Relaxed structures: amorphous SiO2/HfO2 with an oxide layer of 75% Nb and 25% Ti

Each slab has the added oxide between SiO2 below and HfO2 above. Learned potentials melted, quenched and relaxed it. DFT then relaxed only its middle, for up to 12 steps.

A slab (Hf24Nb6O115Si24Ti2), relaxed in r2SCAN:
171
Lattice="10.5 0 0 0 10.5 0 0 0 30" pbc="T T F"
O 8.543 4.627 5.432
O 1.223 1.496 5.463
O 0.797 4.043 5.456
O 10.306 6.548 5.454
O 3.434 2.932 5.747
O 5.775 4.204 5.693
O 0.224 9.252 5.792
Si 10.056 5 5.936
Si 1.808 2.898 6.072
Si 1.114 0.074 6.244
Si 7.151 4.893 6.256
O 6.842 6.506 6.288
O 2.092 7.518 6.284
Si 0.482 7.724 6.336
O 2.669 10.062 6.298
Si 4.738 3.371 6.65
O 4.549 8.046 6.594
Si 3.081 8.616 6.932
Si 5.918 7.465 7.225
O 5.706 2.26 7.42
O 0.391 0.531 7.612
O 10.038 4.964 7.567
O 1.788 3.089 7.709
O 7.397 4.171 7.703
O 6.677 8.809 7.707
O 8.363 1.619 7.797
O 4.088 4.281 7.846
O 0.072 7.45 7.911
Si 7.131 2.637 8.187
Si 9.507 0.617 8.42
O 5.611 6.534 8.517
O 2.691 8.867 8.497
O 8.942 9.605 8.524
Si 2.647 4.184 8.582
O 1.87 5.605 8.571
Si 0.286 5.98 8.592
Si 7.537 9.067 9.052
O 6.717 10.319 9.748
O 7.109 2.698 9.797
O 9.97 0.983 9.944
O 10.193 5.752 10.047
Si 6.309 6.624 10.031
O 7.478 7.768 9.979
O 2.631 3.494 10.055
Si 2.87 9.074 10.091
O 4.542 1.569 10.221
O 7.171 5.3 10.421
Si 5.449 0.277 10.648
O 4.995 4.104 10.562
O 4.35 9.588 10.57
O 1.76 10.152 10.604
O 2.781 7.569 10.697
Si 3.918 2.932 10.835
Si 6.568 3.864 10.781
Si 0.343 0.271 11.124
O 5.265 6.958 11.228
Si 10.041 5.517 11.631
O 10.046 9.489 11.768
Si 3.775 7.032 11.889
O 9.893 3.933 11.963
O 6.138 0.657 12.077
O 0.567 1.486 12.216
O 8.872 6.514 12.163
O 6.738 3.286 12.277
O 3.713 2.795 12.439
O 0.739 6.328 12.404
O 3.427 5.556 12.555
O 8.601 1.647 12.777
Si 9.968 2.534 12.824
Ti 9.84 7.986 12.781
Si 6.995 1.784 12.863
O 3.297 7.903 13.171
Nb 3.798 4.007 13.902
Hf 2.01 6.587 14.041
O 8.568 8.153 14.14
O 1.98 4.408 14.323
O 0.489 8.011 14.294
O 6.484 1.706 14.384
O 10.208 3.003 14.371
O 5.566 4.672 14.43
O 3.779 2.686 15.195
O 3.501 6.162 15.375
O 0.332 5.867 15.494
Nb 9.431 7.22 15.515
Nb 0.624 3.829 15.848
O 7.998 6.012 15.779
Ti 6.547 4.859 15.9
Si 6.653 1.689 15.984
O 1.538 2.254 16.347
O 7.833 0.62 16.36
O 7.066 3.2 16.464
O 5.264 1.308 16.743
Nb 3.313 1.557 16.785
O 9.269 8.418 16.935
O 2.753 10.295 16.865
O 6.12 8.972 17.017
O 9.768 3.952 17.104
O 2.11 4.599 17.308
O 5.394 5.152 17.3
Hf 3.424 6.119 17.281
O 1.995 7.684 17.403
Nb 7.731 9.527 17.425
O 3.248 2.312 18.515
Nb 2.313 9.146 18.482
O 4.243 7.62 18.692
O 7.094 0.177 18.896
O 0.837 10.169 18.934
Hf 9.267 4.269 19.046
O 7.566 5.487 18.954
O 7.442 8.229 19.049
O 0.462 5.455 19.122
O 3.891 10.209 19.145
Hf 5.935 4.236 19.238
O 3.848 5.032 19.224
Hf 1.986 3.98 19.377
Hf 5.617 9.085 19.359
O 0.157 2.805 19.477
O 7.741 2.998 19.519
O 5.433 2.512 20.238
O 2.158 7.827 20.193
Hf 0.568 1.085 20.497
Hf 3.822 1.279 20.506
Hf 7.291 1.316 20.509
Hf 3.91 6.617 20.546
Hf 7.631 6.843 20.538
Hf 0.452 6.754 20.646
O 9.354 7.837 20.717
O 2.252 2.527 20.791
O 9.165 0.534 20.929
O 5.76 5.272 20.926
O 5.645 7.781 20.861
O 5.667 0.029 21.009
O 9.191 5.264 21.002
O 2.208 0.025 21.104
O 2.175 5.331 21.051
O 0.437 1.229 22.666
O 3.944 1.225 22.66
O 7.449 1.226 22.66
O 0.447 6.481 22.674
O 3.953 6.48 22.666
O 7.448 6.479 22.669
O 0.445 3.955 22.863
O 3.948 3.952 22.851
O 7.447 3.951 22.86
O 0.443 9.2 22.866
O 3.943 9.2 22.859
O 7.447 9.198 22.862
Hf 2.198 5.071 23.15
Hf 5.698 5.069 23.148
Hf 2.193 10.318 23.149
Hf 5.696 10.314 23.143
Hf 9.193 10.318 23.15
Hf 9.195 5.07 23.156
Hf 0.443 2.482 24.25
Hf 3.946 2.482 24.242
Hf 7.444 2.478 24.247
Hf 0.445 7.734 24.26
Hf 3.946 7.731 24.253
Hf 7.445 7.731 24.256
O 2.193 1.19 24.617
O 5.696 1.186 24.612
O 9.191 1.187 24.623
O 2.204 6.439 24.624
O 5.696 6.436 24.626
O 9.194 6.438 24.631
O 2.199 3.631 24.672
O 5.692 3.628 24.673
O 9.193 3.629 24.68
O 2.195 8.882 24.68
O 5.695 8.88 24.676
O 9.193 8.882 24.684

A slab (Hf24Nb6O115Si24Ti2), relaxed in r2SCAN:
171
Lattice="10.5 0 0 0 10.5 0 0 0 30" pbc="T T F"
O 4.267 8.167 5.423
O 5.078 5.465 5.476
O 4.216 2.88 5.551
O 3.462 0.288 5.666
O 1.594 2.156 5.945
O 9.48 2.924 5.863
O 6.843 3.628 5.915
Si 5.203 6.975 6.102
O 1.657 8.867 6.062
Si 3.172 1.799 6.222
Si 5.261 3.991 6.176
O 6.788 7.422 6.204
Si 3.259 9.254 6.173
O 10.28 0.239 6.298
O 8.656 5.58 6.385
O 9.494 8.159 6.434
Si 0.085 1.847 6.494
Si 8.335 3.964 6.49
Si 0.212 9.227 6.785
Si 8.275 7.118 6.866
O 4.516 6.729 7.542
O 3.715 9.208 7.743
O 3.427 1.845 7.833
O 4.916 3.97 7.788
O 0.013 2.103 8.096
O 8.313 3.641 8.07
O 0.502 9.185 8.403
O 8.092 7.309 8.486
Si 3.869 7.798 8.541
Si 4.4 2.756 8.762
Si 9.313 2.744 8.964
O 2.362 7.375 8.969
O 5.733 1.923 9.157
Si 1.064 8.182 9.517
O 8.311 1.79 9.791
O 10.438 7.052 9.753
O 10.2 3.728 9.893
O 3.524 3.151 10.048
Si 8.822 7.22 9.953
O 4.494 7.745 10.043
Si 6.871 2.376 10.292
O 6.941 3.978 10.508
O 8.739 8.742 10.605
O 8.725 5.673 10.807
O 1.308 9.176 10.781
O 7.042 7.154 10.9
O 1.754 1.343 11.141
O 6.212 9.797 11.094
Si 9.873 4.505 11.244
O 5.239 5.544 11.28
Si 6.878 5.453 11.28
Si 3.019 2.33 11.359
Si 4.339 6.864 11.418
Si 7.364 8.704 11.478
O 4.168 1.236 11.716
Si 1.066 10.474 11.728
O 6.65 1.7 11.782
O 0.643 5.219 11.882
O 2.919 6.263 11.936
Si 5.566 0.499 12.018
O 10.053 0.499 12.039
O 9.32 3.411 12.287
O 2.674 3.539 12.406
Si 2.076 5.048 12.615
O 4.841 7.88 12.579
O 7.251 5.338 12.861
O 7.755 8.807 13.03
O 1.726 10 13.129
Nb 9.58 1.803 13.403
O 5.338 10.314 13.479
Si 4.833 8.807 13.895
O 1.81 5.318 14.224
O 0.488 2.097 14.366
O 8.194 2.68 14.489
Nb 7.536 4.441 14.457
O 9.422 5.526 14.526
O 3.408 8.723 14.622
Si 1.888 9.263 14.552
O 9.306 0.096 14.661
O 5.758 3.908 14.654
O 0.85 7.989 14.739
Ti 7.811 9.267 14.83
O 5.945 8.263 14.926
Nb 0.414 6.193 15.238
O 1.636 10.31 15.748
O 7.059 0.115 15.941
O 8.196 8.003 15.952
Ti 10.467 0.465 16.114
O 7.19 5.46 16.07
Hf 5.473 4.102 16.63
Hf 6.364 7.295 16.706
O 7.114 2.855 16.939
O 9.623 1.903 17.06
O 0.189 5.943 17.056
O 4.811 5.975 17.115
O 4.394 2.638 17.222
O 9.798 9.739 17.174
Nb 7.682 1.21 17.263
O 5.301 9.044 17.383
O 6.22 0.859 18.642
O 6.46 7.209 18.721
O 6.04 4.215 18.813
O 0.777 0.686 18.922
O 0.813 4.132 18.876
O 0.934 7.725 18.883
O 3.665 0.56 19
O 8.682 0.725 19.008
O 8.887 4.323 18.966
O 9.006 7.513 18.967
Nb 4.782 9.484 19.047
O 3.574 4.248 19.121
Nb 10.225 5.887 19.086
O 3.788 7.774 19.103
Hf 10.135 2.447 19.2
Hf 4.735 2.461 19.166
Hf 10.158 9.342 19.176
Hf 4.825 5.911 19.303
O 6.243 9.385 20.325
Hf 7.433 4.194 20.419
Hf 7.554 7.56 20.412
Hf 2.151 0.653 20.467
Hf 7.358 0.705 20.496
Hf 2.14 4.154 20.477
Hf 2.229 7.746 20.466
O 6.268 2.436 20.643
O 0.945 5.932 20.571
O 1.006 2.417 20.716
O 1.014 9.434 20.737
O 6.256 5.886 20.794
O 8.759 9.383 20.836
O 3.502 2.386 20.877
O 8.804 2.443 20.858
O 8.833 5.911 20.877
O 3.467 5.982 20.931
O 3.529 9.447 20.926
O 2.378 0.674 22.572
O 7.628 0.671 22.572
O 2.378 4.172 22.573
O 7.626 4.173 22.574
O 2.378 7.673 22.571
O 7.629 7.669 22.571
O 4.906 0.673 22.773
O 10.158 0.67 22.772
O 4.906 4.176 22.772
O 10.156 4.168 22.773
O 4.907 7.674 22.77
O 10.157 7.671 22.769
Hf 3.796 2.424 23.056
Hf 9.045 2.419 23.058
Hf 3.795 5.925 23.057
Hf 9.046 5.92 23.056
Hf 3.796 9.422 23.057
Hf 9.046 9.421 23.056
Hf 1.134 0.669 24.159
Hf 6.381 0.672 24.159
Hf 1.132 4.168 24.159
Hf 6.381 4.173 24.16
Hf 1.131 7.669 24.158
Hf 6.383 7.671 24.158
O 2.429 2.421 24.53
O 7.676 2.421 24.528
O 2.43 5.923 24.53
O 7.68 5.924 24.531
O 2.429 9.421 24.53
O 7.678 9.424 24.528
O 5.236 2.425 24.585
O 10.488 2.418 24.584
O 5.239 5.926 24.584
O 10.489 5.919 24.581
O 5.238 9.422 24.583
O 10.488 9.419 24.583

A slab (Hf24Nb6O115Si24Ti2), relaxed in r2SCAN:
171
Lattice="10.5 0 0 0 10.5 0 0 0 30" pbc="T T F"
O 6.141 0.869 5.454
O 5.346 5.989 5.632
O 4.824 8.987 5.575
O 8.602 1.873 5.741
O 6.362 3.542 5.68
O 3.577 0.885 6.074
Si 7.016 2.098 6.081
Si 4.957 0.007 6.182
O 0.947 1.643 6.215
O 10.083 3.88 6.204
Si 5.143 7.518 6.242
O 1.465 5.712 6.308
O 9.335 6.486 6.265
Si 9.977 2.309 6.549
Si 5.979 4.816 6.61
O 6.708 7.78 6.722
Si 10.425 5.354 6.76
Si 2.174 0.802 6.895
O 1.809 9.721 6.866
Si 7.979 6.825 7.14
O 3.753 7.246 7.105
O 7.331 5.355 7.329
Si 2.366 6.455 7.459
O 6.782 2.084 7.693
O 5.356 10.391 7.779
O 5.014 4.557 7.891
O 1.222 7.476 8.004
O 9.706 1.882 8.096
Si 1.21 9.049 8.214
O 10.347 5.186 8.375
O 2.41 1.189 8.491
O 8.545 7.534 8.46
O 10.334 9.829 8.489
Si 6.513 0.741 8.55
O 2.702 5.34 8.586
O 7.905 10.429 8.569
Si 9.359 0.531 8.93
Si 4.13 4.897 9.207
O 2.18 9.354 9.5
Si 2.403 0.401 9.948
O 6.111 1.161 10.046
Si 0.074 5.081 9.978
Si 8.545 7.327 10.037
O 4.696 6.123 10.089
O 3.62 3.748 10.253
O 7.014 7.03 10.447
O 9.237 0.876 10.493
O 10.151 3.627 10.605
O 9.505 6.124 10.577
O 3.726 0.637 10.81
O 1.512 5.367 10.756
O 9.134 8.628 10.805
O 1.214 0.794 10.991
Si 5.777 6.424 11.272
Si 5.208 0.918 11.359
Si 2.616 4.35 11.433
Si 10.271 0.774 11.711
O 6.163 5.06 12.042
O 1.714 3.228 12.179
Si 0.104 3.483 12.181
O 5.745 10.179 12.214
O 5.269 2.24 12.328
O 5.33 7.584 12.313
Si 9.213 8.652 12.431
O 3.619 4.912 12.566
O 9.926 2.077 12.677
O 10.018 10.032 12.716
O 7.72 8.657 12.959
Si 6.125 8.82 13.012
O 10.207 4.739 13.085
O 9.993 7.429 13.09
Nb 5.137 3.883 13.244
Si 10.216 6.095 13.992
O 6.622 4.227 14.445
O 4.132 0.463 14.631
O 0.899 1.209 14.613
O 5.811 8.96 14.581
O 7.736 0.82 14.693
O 4.143 3.434 14.767
O 1.102 6.271 14.76
O 8.92 5.921 14.964
Nb 9.449 1.51 15.13
Nb 2.42 0.366 15.371
Ti 5.968 0.422 15.394
O 8.952 3.257 15.581
O 4.019 7.339 15.807
O 1.954 9.121 15.772
Nb 7.723 4.784 15.88
Hf 2.066 7.119 16.266
Ti 5.586 7.972 16.324
O 6.81 6.642 16.387
O 5.763 1.73 16.607
O 9.76 0.774 16.701
Hf 4.329 3.501 16.781
O 6.249 9.796 16.812
O 2.827 1.339 16.852
O 6.022 4.431 17.044
O 3.033 5.171 17.106
O 0.088 6.757 17.288
O 8.376 4.911 17.781
O 5.252 7.712 18.242
O 2.21 7.524 18.323
Hf 6.546 0.547 18.535
O 8.132 1.936 18.54
O 8.251 9.928 18.544
O 4.179 2.592 18.582
Hf 6.487 6.029 18.597
O 1.195 10.053 18.559
O 1.038 2.092 18.677
Nb 9.802 5.962 18.696
O 4.599 10.365 18.735
Hf 9.945 0.634 18.848
O 1.101 4.974 18.835
O 8.196 7.162 18.773
Hf 2.825 0.813 18.955
Nb 2.824 5.797 19.046
O 4.626 5.257 19.11
O 6.66 4.472 19.991
Hf 1.286 8.6 20.03
Hf 8.105 3.109 20.123
O 9.667 4.387 20.068
Hf 8.177 8.628 20.126
Hf 4.754 8.692 20.059
Hf 1.025 3.351 20.166
Hf 4.751 3.503 20.238
O 10.186 7.072 20.332
O 9.978 9.639 20.34
O 6.473 9.755 20.252
O 2.924 9.685 20.402
O 6.285 1.951 20.471
O 2.823 4.412 20.484
O 6.337 7.184 20.527
O 2.847 1.911 20.633
O 9.859 1.854 20.59
O 2.972 7.11 20.565
O 1.153 3.018 22.227
O 4.647 3.02 22.225
O 8.155 3.017 22.223
O 1.152 8.267 22.221
O 4.647 8.27 22.221
O 8.155 8.268 22.219
O 1.156 0.491 22.416
O 4.655 0.495 22.415
O 8.156 0.493 22.417
O 1.158 5.74 22.417
O 4.655 5.743 22.416
O 8.157 5.742 22.411
Hf 2.905 1.612 22.709
Hf 6.406 1.61 22.707
Hf 9.907 1.609 22.709
Hf 2.905 6.861 22.708
Hf 6.407 6.859 22.703
Hf 9.908 6.859 22.704
Hf 1.156 4.274 23.81
Hf 4.655 4.277 23.808
Hf 8.157 4.276 23.804
Hf 1.155 9.523 23.806
Hf 4.654 9.526 23.806
Hf 8.156 9.522 23.804
O 2.906 0.176 24.235
O 6.405 0.174 24.234
O 9.906 0.172 24.236
O 2.904 2.984 24.181
O 6.405 2.985 24.175
O 9.906 2.982 24.179
O 2.908 5.427 24.238
O 6.408 5.425 24.231
O 9.905 5.425 24.233
O 2.903 8.234 24.177
O 6.405 8.233 24.171
O 9.905 8.231 24.174

A slab (Hf24Nb6O115Si24Ti2), relaxed in r2SCAN:
171
Lattice="10.5 0 0 0 10.5 0 0 0 30" pbc="T T F"
O 1.266 4.502 5.437
O 0.423 7.21 5.545
O 9.204 5.132 5.614
O 2.024 1.841 5.762
O 6.231 4.824 5.802
O 1.295 9.807 5.83
O 7.524 7.031 5.87
Si 0.225 5.643 6.001
O 9.134 9.117 5.985
O 6.347 9.361 5.951
O 3.734 3.728 6.146
Si 7.704 5.474 6.208
Si 2.143 3.384 6.266
Si 0.193 8.676 6.27
Si 7.675 8.526 6.432
O 3.873 10.435 6.354
Si 2.305 0.413 6.496
Si 4.957 4.532 6.83
Si 5.14 9.681 7.027
O 4.251 5.845 7.468
O 0.579 5.734 7.595
O 1.551 3.405 7.808
O 7.866 5.01 7.757
O 4.654 8.32 7.766
O 0.396 8.59 7.862
O 5.615 3.677 8.047
O 2.048 0.667 8.079
O 7.579 8.41 8.057
O 5.914 10.472 8.228
O 7.849 2.363 8.496
Si 7.139 3.821 8.576
Si 4.088 7.032 8.556
Si 1.022 4.642 8.719
O 2.556 7.418 8.906
Si 7.001 9.549 9.052
Si 1.189 8.236 9.21
O 8.259 10.489 9.457
Si 2.324 0.457 9.663
O 3.934 0.579 9.685
O 10.203 4.704 9.698
Si 7.888 1.496 9.869
O 2.2 4.823 9.855
O 4.867 6.588 9.885
O 0.107 7.378 10.043
O 1.646 9.539 10.038
O 7.115 4.257 10.121
O 6.369 1.539 10.435
O 6.396 8.934 10.414
Si 10.121 6.004 10.727
Si 4.884 1.171 10.849
O 1.833 1.438 10.882
O 8.851 1.987 11.06
O 8.621 6.096 11.284
O 4.167 2.45 11.515
Si 2.104 4.979 11.496
Si 7.451 4.992 11.508
Si 4.802 6.453 11.499
O 0.737 5.744 11.878
Si 5.758 9.143 11.897
O 4.881 10.492 11.946
O 3.466 5.694 11.966
O 6.109 5.693 12.036
Si 2.668 2.155 12.106
O 4.769 7.909 12.176
O 2.012 3.605 12.342
Si 8.496 2.398 12.595
O 7.93 3.908 12.6
O 6.852 9.336 13.052
O 7.413 1.412 13.251
O 9.879 2.36 13.446
O 2.816 1.425 13.539
Si 6.899 0.109 14.074
O 2.105 5.866 14.494
O 10.234 7.689 14.508
O 5.432 0.433 14.713
Ti 3.895 1.34 15.104
Ti 3.422 4.71 15.124
Nb 0.123 2.281 15.177
O 8.003 10.183 15.165
O 0.958 0.602 15.409
O 4.412 3.011 15.43
O 4.982 5.462 15.367
Nb 1.066 7.137 15.426
O 1.751 3.198 15.602
O 10.017 4.131 15.972
O 2.218 8.6 16.034
O 7.026 3.303 16.133
O 9.405 1.837 16.501
O 3.221 0.807 16.755
O 3.174 4.878 16.941
Nb 1.481 10.06 16.91
Hf 5.476 4.296 17.018
Nb 8.174 9.898 17.04
Nb 8.521 3.682 17.123
O 0.555 6.327 17.064
O 10.201 9.545 17.179
O 6.93 0.792 17.378
Hf 1.246 4.284 17.351
O 7.266 8.387 17.375
O 7.28 5.212 17.659
O 5.137 2.827 18.522
O 1.786 2.782 18.576
O 9.783 4.611 18.564
O 1.903 0.022 18.745
O 8.265 2.659 18.729
O 5.052 5.427 18.802
O 1.765 7.875 18.904
O 5.003 7.931 18.893
Hf 3.426 1.455 19.039
Hf 6.802 6.866 18.977
O 8.442 10.406 19.031
O 5.168 0.31 19.129
O 1.808 5.295 19.137
O 8.778 7.388 19.132
Hf 0.097 6.612 19.225
Nb 6.923 1.218 19.282
Hf 3.416 6.739 19.423
Hf 8.836 3.867 20.428
Hf 5.225 4.048 20.395
O 3.465 2.842 20.543
Hf 1.598 3.782 20.521
Hf 8.829 9.077 20.547
Hf 1.627 9.349 20.479
Hf 5.127 9.269 20.489
O 6.828 2.734 20.615
O 6.987 5.356 20.645
O 6.884 8.164 20.584
O 10.412 2.785 20.735
O 0.064 7.992 20.742
O 3.343 0.196 20.842
O 6.912 0.144 20.939
O 10.388 5.347 20.899
O 3.592 5.403 20.949
O 3.411 8.132 20.858
O 10.435 10.447 20.947
O 1.695 4.225 22.566
O 5.199 4.217 22.569
O 8.695 4.22 22.566
O 1.69 9.471 22.566
O 5.197 9.468 22.571
O 8.687 9.471 22.569
O 1.696 1.496 22.767
O 5.196 1.492 22.774
O 8.693 1.496 22.77
O 1.693 6.748 22.752
O 5.192 6.742 22.759
O 8.691 6.745 22.756
Hf 3.441 5.628 23.049
Hf 6.942 5.626 23.049
Hf 10.442 5.63 23.044
Hf 3.443 0.381 23.062
Hf 6.944 0.378 23.063
Hf 10.442 0.381 23.055
Hf 1.692 8.212 24.145
Hf 5.194 8.209 24.15
Hf 8.691 8.21 24.148
Hf 1.696 2.967 24.152
Hf 5.197 2.963 24.156
Hf 8.697 2.966 24.154
O 3.443 4.255 24.521
O 6.947 4.254 24.524
O 10.444 4.256 24.517
O 3.438 9.499 24.524
O 6.941 9.498 24.529
O 10.438 9.501 24.52
O 3.445 1.815 24.588
O 6.947 1.813 24.59
O 10.447 1.815 24.583
O 3.44 7.06 24.576
O 6.942 7.058 24.576
O 10.443 7.06 24.571

A slab (Hf24Nb6O115Si24Ti2), relaxed in r2SCAN:
171
Lattice="10.5 0 0 0 10.5 0 0 0 30" pbc="T T F"
O 4.432 2.27 5.411
O 1.666 3.479 5.527
O 6.175 0.134 5.696
O 7.003 2.709 5.828
O 9.395 3.806 5.755
Si 5.783 1.675 6.138
Si 3.135 2.977 6.144
O 8.606 9.774 6.079
O 7.207 5.324 6.371
O 6.801 7.912 6.353
O 0.163 8.031 6.402
Si 0.353 3.848 6.479
Si 7.929 3.869 6.481
Si 7.053 9.508 6.522
O 0.58 0.2 6.636
O 3.737 4.37 6.709
Si 10.016 9.482 6.819
O 2.503 6.864 6.855
O 2.725 1.775 7.149
O 0.433 5.36 7.096
Si 6.63 6.561 7.258
Si 0.928 6.899 7.309
Si 3.577 5.791 7.455
O 5.041 6.431 7.546
Si 1.262 1.297 7.639
O 0.365 2.667 7.626
O 5.627 1.62 7.772
O 8.175 3.65 8.068
O 6.676 9.743 8.095
O 9.646 9.429 8.387
O 7.392 6.573 8.702
Si 6.426 0.661 8.83
O 2.892 5.455 8.886
O 0.65 7.372 8.864
O 1.536 0.612 9.067
O 7.923 1.244 9.092
Si 8.248 2.782 9.448
Si 10.219 8.502 9.579
O 5.563 0.411 10.132
O 9.646 3.098 10.227
Si 8.071 6.639 10.182
O 9.271 5.567 10.4
Si 3.08 5.791 10.441
O 8.882 8.025 10.355
Si 1.54 0.126 10.595
O 0.666 9.266 10.635
O 7.153 2.966 10.701
O 4.552 6.369 10.755
O 2.013 6.872 11.035
O 3.089 10.417 10.954
Si 9.665 4.322 11.329
O 2.85 4.411 11.255
Si 4.544 0.478 11.369
O 7.016 6.39 11.366
O 0.837 1.099 11.668
O 4.457 2.001 11.882
Si 5.559 6.11 12.008
Si 7.728 2.728 12.227
O 0.501 4.323 12.197
O 8.83 1.548 12.369
O 8.535 4.11 12.5
O 5.139 10.003 12.513
O 5.264 4.639 12.62
Si 1.792 7.251 12.601
Si 2.03 4.474 12.653
Si 10.281 1.069 12.906
O 0.238 7.495 12.995
O 2.705 8.494 13.064
O 5.314 7.183 13.205
O 6.639 2.491 13.409
Ti 4.615 3.051 13.35
O 2.235 5.902 13.397
O 9.982 10.04 13.413
Ti 4.44 8.725 13.562
O 2.685 3.406 13.658
O 0.521 1.879 14.092
Nb 9.959 8.483 14.426
O 3.825 1.407 14.458
O 8.385 7.403 14.595
Nb 2.194 1.8 15.135
O 5.239 3.578 15.143
O 8.39 1.636 15.263
O 4.446 9.259 15.274
Nb 6.969 3.091 15.389
O 0.992 8.263 15.5
O 7.904 4.66 15.805
O 1.5 0.202 16.002
O 9.259 9.621 15.99
Nb 8.087 6.512 16.269
O 6.513 10.088 16.401
O 2.349 2.974 16.541
Nb 8.125 0.399 16.625
Si 1.469 9.249 16.713
O 9.715 6.996 16.915
O 6.724 2.214 16.998
O 6.593 7.259 16.958
Nb 4.647 9.919 17.049
O 2.924 8.662 17.218
O 3.59 0.856 17.307
O 0.674 9.143 18.146
O 8.572 0.862 18.514
Hf 2.754 2.528 18.515
O 0.992 3.722 18.627
O 4.888 8.694 18.625
O 5.564 0.501 18.666
O 8.191 6.141 18.702
O 8.21 8.713 18.742
O 1.21 1.195 18.827
O 4.725 3.22 18.754
O 8.297 3.394 18.848
O 4.758 6.163 18.82
O 1.331 6.534 18.802
Hf 9.949 7.554 18.923
Hf 3.149 7.406 18.959
Hf 6.5 2.318 19.059
Hf 6.567 7.47 19.087
Hf 10.038 2.434 19.236
Hf 1.222 5.014 20.24
O 2.918 8.985 20.181
Hf 1.278 10.244 20.212
O 2.871 3.781 20.261
Hf 4.679 4.756 20.274
Hf 8.232 4.874 20.304
Hf 4.803 10.136 20.297
Hf 8.283 10.088 20.272
O 10.106 9.033 20.426
O 6.467 3.78 20.525
O 3.156 0.982 20.604
O 9.968 6.323 20.637
O 6.52 8.974 20.574
O 9.983 1.048 20.74
O 6.68 1.07 20.738
O 10.036 3.797 20.693
O 3.04 6.272 20.735
O 6.578 6.275 20.739
O 1.297 5.143 22.379
O 4.796 5.146 22.377
O 8.306 5.145 22.379
O 1.298 10.394 22.378
O 4.8 10.398 22.378
O 8.306 10.393 22.379
O 1.298 2.422 22.574
O 4.795 2.425 22.571
O 8.296 2.422 22.576
O 1.294 7.672 22.578
O 4.794 7.673 22.574
O 8.292 7.671 22.577
Hf 3.046 1.31 22.861
Hf 6.544 1.312 22.863
Hf 10.047 1.309 22.862
Hf 3.044 6.561 22.863
Hf 6.543 6.56 22.865
Hf 10.044 6.559 22.865
Hf 1.298 3.895 23.963
Hf 4.795 3.896 23.962
Hf 8.299 3.895 23.963
Hf 1.296 9.146 23.964
Hf 4.795 9.146 23.963
Hf 8.296 9.145 23.963
O 3.045 5.191 24.336
O 6.546 5.189 24.334
O 10.048 5.19 24.338
O 3.045 10.441 24.334
O 6.547 10.44 24.333
O 10.047 10.439 24.336
O 3.047 2.75 24.388
O 10.047 2.749 24.386
O 6.543 2.75 24.387
O 3.046 8.001 24.389
O 6.541 7.999 24.391
O 10.043 7.999 24.388
